Relaxed crystal structures

SrCaSi (P-62m), relaxed in r2SCAN:
{"group": "P-62m", "cell": {"a": 8.067, "c": 4.844}, "sites": [["Sr", "3g", 0.5812, 0, 0.5], ["Ca", "3f", 0.2567, 0, 0], ["Si", "2c", "1/3", "2/3", 0], ["Si", "1b", 0, 0, 0.5]]}
